Relaxed surfaces of In3PS2 (Immm)

Miller indices refer to the conventional cell with roughly a = 4.0 Å, b = 5.6 Å, c = 12.1 Å. A slab's termination, or an adsorbate's site, needn't be the most stable one. Unless it was free, the lattice is the bulk crystal's, which may come from another functional.

A (011) slab with CO added as an adsorbate (CIn12OP4S8), relaxed in RPBE with the first 15 atoms held:
26
Lattice="6.997 0 0 -2.2788 7.6542 0 0 0 24.6075" pbc="T T F"
In 4.521 7.607 5.745
S 4.473 1.252 6.888
S 3.289 5.227 6.861
In 2.355 2.793 7.796
In 1.262 6.618 7.862
P 1.177 0.328 8.588
P 0.066 4.206 8.638
In 5.884 1.781 9.123
In 4.735 5.547 9.107
S 3.566 3.151 10.159
S 2.42 6.963 10.209
In 1.164 4.534 11.048
In 2.28 0.658 11.059
S -0.121 2.041 11.949
S -1.255 5.883 11.898
In 4.554 3.408 12.997
In 3.426 7.298 13.004
P 3.38 0.98 13.468
P 2.267 4.867 13.514
In 1.09 2.4 14.322
In -0.098 6.227 14.251
S -1.035 3.941 15.227
S -2.132 7.614 15.249
In 3.626 5.24 16.364
C 0.324 7.651 18.891
O 1.856 0.237 19.718
